Relaxed structures: Cmcm ZrSi2(021) on Cmcm ScGe(010)

2 cells of ZrSi2(021) on 4 of ScGe(010), with [100] along [001]; the film is strained by +2.1% and −3.0% in the plane and +0.0% along its normal. The learned potential PET-MAD placed the film on the substrate, for up to three pairs of terminations. DFT then relaxed up to 6 Å on each side of the interface, with the rest of the substrate held and the rest of the film rigid, and the same atoms of each slab alone.

The interface (24 Ge, 24 Sc, 32 Si and 16 Zr atoms), relaxed in r2SCAN+rVV10:
96
Lattice="3.7582 0 0 0 16.0349 0 0 0 40.32" pbc="T T F"
Sc 2.809 0.005 6.848
Sc 2.809 4.014 6.848
Sc 2.809 8.022 6.848
Sc 2.809 12.031 6.848
Ge 0.929 2.009 7.082
Ge 0.929 6.017 7.082
Ge 0.929 10.026 7.082
Ge 0.929 14.035 7.082
Ge 2.811 2.004 8.981
Ge 2.811 6.013 8.981
Ge 2.811 10.022 8.981
Ge 2.811 14.031 8.981
Sc 0.932 0 9.454
Sc 0.932 4.009 9.454
Sc 0.932 8.018 9.454
Sc 0.932 12.026 9.454
Sc 2.819 2.004 11.725
Sc 2.819 6.013 11.725
Sc 2.819 10.022 11.725
Sc 2.819 14.03 11.725
Ge 0.94 0 12.196
Ge 0.94 4.009 12.196
Ge 0.94 8.017 12.196
Ge 0.94 12.026 12.196
Ge 2.819 0 14.001
Ge 2.819 4.009 14.001
Ge 2.819 8.017 14.001
Ge 2.819 12.026 14.001
Sc 0.94 2.004 14.473
Sc 0.94 6.013 14.473
Sc 0.94 10.022 14.473
Sc 0.94 14.03 14.473
Sc 2.812 0.035 16.731
Sc 2.814 12.002 16.718
Sc 2.808 4.036 16.786
Sc 2.81 7.988 16.828
Ge 0.939 14.002 17.118
Ge 0.93 1.998 17.229
Ge 0.936 10.017 17.184
Ge 0.925 6.021 17.278
Ge 2.815 14.037 18.805
Ge 2.811 10.086 18.936
Ge 2.807 1.963 19.088
Ge 2.8 6.026 19.231
Sc 0.922 3.887 19.528
Sc 0.935 15.998 19.531
Sc 0.936 12.093 19.58
Sc 0.924 8.161 19.729
Si 2.754 13.82 21.243
Si 0.882 5.848 21.335
Si 2.725 10.097 21.586
Si 0.882 1.994 21.659
Zr 2.753 7.477 22.541
Zr 2.755 4.082 22.64
Zr 0.87 15.453 22.592
Zr 0.866 12.072 22.691
Si 2.754 1.391 23.262
Si 0.867 9.386 23.31
Si 0.874 5.993 23.727
Si 2.747 13.993 23.724
Si 0.873 3.815 24.611
Si 2.747 11.843 24.655
Si 2.747 8.577 25.031
Si 0.872 0.557 25.065
Zr 2.75 5.865 25.711
Zr 0.869 13.875 25.718
Zr 2.75 2.427 25.978
Zr 0.869 10.442 25.985
Si 0.872 7.74 26.669
Si 2.751 15.758 26.669
Si 0.869 4.435 27.012
Si 2.748 12.452 27.012
Si 0.87 2.26 27.959
Si 2.749 10.278 27.959
Si 2.744 6.968 28.303
Si 0.865 14.985 28.303
Zr 2.748 4.289 28.965
Zr 0.869 12.307 28.965
Zr 2.747 0.808 29.239
Zr 0.867 8.825 29.239
Si 0.873 6.165 29.907
Si 2.752 14.182 29.907
Si 0.868 2.885 30.336
Si 2.747 10.903 30.336
Si 0.869 0.689 31.237
Si 2.748 8.706 31.237
Si 2.748 5.314 31.63
Si 0.869 13.331 31.63
Zr 2.746 2.61 32.32
Zr 0.867 10.627 32.32
Zr 0.869 7.215 32.511
Zr 2.748 15.232 32.511
Si 0.871 4.599 33.075
Si 2.75 12.616 33.075
Si 0.868 0.895 33.568
Si 2.747 8.913 33.568

The strained slab of Cmcm ZrSi2(021) alone (32 Si and 16 Zr atoms), relaxed in r2SCAN+rVV10:
48
Lattice="3.7582 0 0 0 16.0349 0 0 0 25.6" pbc="T T F"
Si 0.855 5.775 6.729
Si 2.734 13.793 6.73
Si 0.855 2.089 7.122
Si 2.735 10.106 7.122
Zr 2.734 7.476 7.763
Zr 0.855 15.493 7.763
Zr 2.734 4.096 8.008
Zr 0.855 12.114 8.008
Si 2.735 1.387 8.603
Si 0.856 9.405 8.603
Si 0.855 5.988 9.053
Si 2.734 14.005 9.053
Si 0.855 3.792 9.946
Si 2.734 11.81 9.946
Si 0.855 0.547 10.357
Si 2.734 8.564 10.357
Zr 2.734 5.878 11.023
Zr 0.855 13.895 11.023
Zr 2.734 2.415 11.315
Zr 0.855 10.432 11.315
Si 0.857 7.742 11.987
Si 2.737 15.76 11.987
Si 0.855 4.437 12.331
Si 2.734 12.454 12.331
Si 0.855 2.262 13.277
Si 2.734 10.28 13.277
Si 2.73 6.97 13.621
Si 0.851 14.987 13.621
Zr 2.734 4.291 14.284
Zr 0.855 12.309 14.284
Zr 2.732 0.81 14.557
Zr 0.853 8.827 14.557
Si 0.858 6.167 15.226
Si 2.737 14.184 15.226
Si 0.853 2.887 15.654
Si 2.732 10.905 15.654
Si 0.854 0.691 16.555
Si 2.733 8.708 16.555
Si 2.733 5.316 16.949
Si 0.854 13.333 16.949
Zr 2.732 2.611 17.638
Zr 0.852 10.629 17.638
Zr 0.854 7.216 17.829
Zr 2.733 15.234 17.829
Si 0.856 4.6 18.393
Si 2.735 12.618 18.393
Si 0.853 0.897 18.886
Si 2.732 8.915 18.886
